Relaxed structures: Fm-3m CaS(100) on P-3m1 BaMg2Bi2(0001)

6 cells of CaS(100) on 5 of BaMg2Bi2(0001), with [01-1] along [1-100]; the film is strained by +4.7% and +0.8% in the plane and −0.8% along its normal. The learned potential PET-MAD placed the film on the substrate, for up to three pairs of terminations. DFT then relaxed up to 6 Å on each side of the interface, with the rest of the substrate held and the rest of the film rigid, and the same atoms of each slab alone.

The interface (15 Ba, 30 Bi, 42 Ca, 30 Mg and 42 S atoms), relaxed in r2SCAN+rVV10:
159
Lattice="0 8.4186 0 -12.1512 -4.2093 0 0 0 56" pbc="T T F"
Mg -9.724 -2.804 7.084
Mg -7.294 1.406 7.084
Mg -2.433 1.406 7.084
Mg -4.864 5.615 7.084
Mg -0.003 5.615 7.084
Bi -7.291 -1.402 7.637
Bi -9.722 2.807 7.637
Bi -4.861 2.807 7.637
Bi -0.001 2.807 7.637
Bi -2.431 7.017 7.637
Ba -12.149 -4.205 9.937
Ba -9.718 0.004 9.937
Ba -4.858 0.004 9.937
Ba -7.288 4.213 9.937
Ba -2.428 4.213 9.937
Bi -9.721 -2.806 12.14
Bi -7.291 1.403 12.14
Bi -2.43 1.403 12.14
Bi -4.861 5.612 12.14
Bi 0 5.612 12.14
Mg -7.291 -1.403 13.072
Mg -9.721 2.806 13.072
Mg -4.861 2.806 13.072
Mg 0 2.806 13.072
Mg -2.43 7.016 13.072
Mg -9.721 -2.806 15.087
Mg -7.291 1.403 15.087
Mg -2.43 1.403 15.087
Mg -4.861 5.612 15.087
Mg 0 5.612 15.087
Bi -7.291 -1.403 16.018
Bi -9.721 2.806 16.018
Bi -4.861 2.806 16.018
Bi 0 2.806 16.018
Bi -2.43 7.016 16.018
Ba -9.721 0 18.203
Ba -4.861 0 18.203
Ba 0 0 18.203
Ba -7.291 4.209 18.203
Ba -2.43 4.209 18.203
Bi -9.721 -2.806 20.388
Bi -7.291 1.403 20.388
Bi -2.43 1.403 20.388
Bi -4.861 5.612 20.388
Bi 0 5.612 20.388
Mg -7.291 -1.403 21.32
Mg -9.721 2.806 21.32
Mg -4.861 2.806 21.32
Mg 0 2.806 21.32
Mg -2.43 7.016 21.32
Mg -9.721 -2.806 23.335
Mg -7.291 1.403 23.335
Mg -2.43 1.403 23.335
Mg -4.861 5.612 23.335
Mg 0 5.612 23.335
Bi -7.291 -1.403 24.266
Bi -9.721 2.806 24.266
Bi -4.861 2.806 24.266
Bi 0 2.806 24.266
Bi -2.43 7.016 24.266
Ba -9.721 -0.039 26.449
Ba -4.885 -0.008 26.39
Ba -2.405 4.201 26.391
Ba -12.132 -4.174 26.503
Ba -7.31 4.244 26.504
Bi -12.061 1.398 28.65
Bi -7.378 1.398 28.65
Bi -2.648 1.398 28.651
Bi -4.641 5.607 28.652
Bi -9.722 -2.724 28.895
Mg -6.895 -1.278 29.525
Mg -9.718 2.883 29.53
Mg -5.105 2.894 29.501
Mg -0.395 2.931 29.525
Mg -2.181 7.105 29.501
Ca -11.601 -3.217 32.046
S -5.833 -1.128 31.973
Ca -11.722 0.991 32.038
Ca -7.707 0.992 32.039
Ca -3.539 1 31.963
S -5.586 3.059 32.002
S -1.445 3.08 31.973
Ca -7.826 5.201 32.048
Ca -3.74 5.21 31.963
S -1.693 7.268 32.001
S -9.715 3.041 32.073
S -9.713 -1.034 32.188
S -11.738 -3.25 34.831
Ca -5.692 -1.114 34.803
S -3.627 0.986 34.793
Ca -5.644 3.083 34.826
Ca -1.584 3.095 34.803
S -7.689 5.169 34.832
S -3.649 5.195 34.793
Ca -1.632 7.293 34.825
Ca -9.713 -1.095 34.868
S -11.762 1.016 34.858
S -7.665 1.016 34.858
Ca -9.714 3.071 34.871
Ca -11.739 -3.222 37.642
S -9.714 -1.117 37.642
S -5.663 -1.118 37.642
Ca -11.739 0.987 37.642
Ca -7.689 0.987 37.642
Ca -3.638 0.987 37.642
S -9.714 3.092 37.642
S -5.663 3.092 37.642
S -1.613 3.092 37.642
Ca -7.689 5.197 37.642
Ca -3.638 5.197 37.642
S -1.613 7.301 37.642
S -11.739 -3.222 40.461
Ca -9.714 -1.117 40.461
Ca -5.663 -1.118 40.461
S -11.739 0.987 40.461
S -7.689 0.987 40.461
S -3.638 0.987 40.461
Ca -9.714 3.092 40.461
Ca -5.663 3.092 40.461
Ca -1.613 3.092 40.461
S -7.689 5.197 40.461
S -3.638 5.197 40.461
Ca -1.613 7.301 40.461
Ca -11.739 -3.222 43.279
S -9.714 -1.117 43.279
S -5.663 -1.118 43.279
Ca -11.739 0.987 43.279
Ca -7.689 0.987 43.279
Ca -3.638 0.987 43.279
S -9.714 3.092 43.279
S -5.663 3.092 43.279
S -1.613 3.092 43.279
Ca -7.689 5.197 43.279
Ca -3.638 5.197 43.279
S -1.613 7.301 43.279
S -11.739 -3.223 46.077
Ca -9.71 -1.117 46.112
Ca -5.659 -1.117 46.112
S -11.739 0.986 46.077
S -7.689 0.986 46.077
S -3.638 0.986 46.077
Ca -9.71 3.092 46.112
Ca -5.659 3.092 46.112
Ca -1.609 3.092 46.112
S -7.689 5.196 46.077
S -3.638 5.196 46.077
Ca -1.609 7.301 46.112
Ca -11.735 -3.225 48.838
Ca -11.735 0.984 48.838
Ca -7.685 0.984 48.838
Ca -3.634 0.984 48.838
Ca -7.685 5.194 48.838
Ca -3.634 5.194 48.838
S -9.711 -1.119 48.922
S -5.66 -1.119 48.922
S -9.711 3.09 48.922
S -5.66 3.09 48.922
S -1.61 3.09 48.922
S -1.61 7.299 48.922

The strained slab of Fm-3m CaS(100) alone (42 Ca and 42 S atoms), relaxed in r2SCAN+rVV10:
84
Lattice="0 8.4186 0 -12.1512 -4.2093 0 0 0 30.24" pbc="T T F"
Ca -11.733 -3.224 6.745
S -9.71 -1.121 6.658
S -5.659 -1.117 6.659
Ca -11.736 0.984 6.745
Ca -7.682 0.983 6.745
Ca -3.632 0.984 6.745
S -9.71 3.093 6.657
S -5.662 3.092 6.658
S -1.61 3.092 6.659
Ca -7.685 5.194 6.745
Ca -3.634 5.193 6.745
S -1.607 7.302 6.658
S -11.737 -3.221 9.502
Ca -9.711 -1.118 9.471
Ca -5.661 -1.119 9.47
S -11.737 0.988 9.502
S -7.687 0.988 9.502
S -3.636 0.988 9.503
Ca -9.71 3.091 9.469
Ca -5.66 3.091 9.47
Ca -1.609 3.091 9.47
S -7.687 5.197 9.502
S -3.636 5.198 9.503
Ca -1.61 7.301 9.47
Ca -11.737 -3.22 12.303
S -9.711 -1.116 12.303
S -5.661 -1.116 12.303
Ca -11.737 0.989 12.303
Ca -7.686 0.989 12.303
Ca -3.636 0.989 12.303
S -9.711 3.094 12.303
S -5.661 3.094 12.303
S -1.611 3.094 12.303
Ca -7.686 5.198 12.303
Ca -3.636 5.198 12.303
S -1.611 7.303 12.303
S -11.737 -3.22 15.121
Ca -9.711 -1.116 15.121
Ca -5.661 -1.116 15.121
S -11.737 0.989 15.121
S -7.686 0.989 15.121
S -3.636 0.989 15.121
Ca -9.711 3.094 15.121
Ca -5.661 3.094 15.121
Ca -1.611 3.094 15.121
S -7.686 5.198 15.121
S -3.636 5.198 15.121
Ca -1.611 7.303 15.121
Ca -11.737 -3.22 17.939
S -9.711 -1.116 17.939
S -5.661 -1.116 17.939
Ca -11.737 0.989 17.939
Ca -7.686 0.989 17.939
Ca -3.636 0.989 17.939
S -9.711 3.094 17.939
S -5.661 3.094 17.939
S -1.611 3.094 17.939
Ca -7.686 5.198 17.939
Ca -3.636 5.198 17.939
S -1.611 7.303 17.939
S -11.737 -3.221 20.737
S -11.737 0.988 20.737
S -7.686 0.988 20.737
S -3.636 0.988 20.737
S -7.686 5.197 20.737
S -3.636 5.197 20.737
Ca -9.707 -1.115 20.772
Ca -5.657 -1.115 20.772
Ca -9.707 3.094 20.772
Ca -5.657 3.094 20.772
Ca -1.606 3.094 20.772
Ca -1.606 7.303 20.772
Ca -11.733 -3.223 23.498
Ca -11.733 0.986 23.498
Ca -7.682 0.986 23.498
Ca -3.632 0.986 23.498
Ca -7.682 5.195 23.498
Ca -3.632 5.195 23.498
S -9.709 -1.117 23.583
S -5.658 -1.118 23.583
S -9.709 3.092 23.583
S -5.658 3.092 23.583
S -1.608 3.092 23.583
S -1.608 7.301 23.583
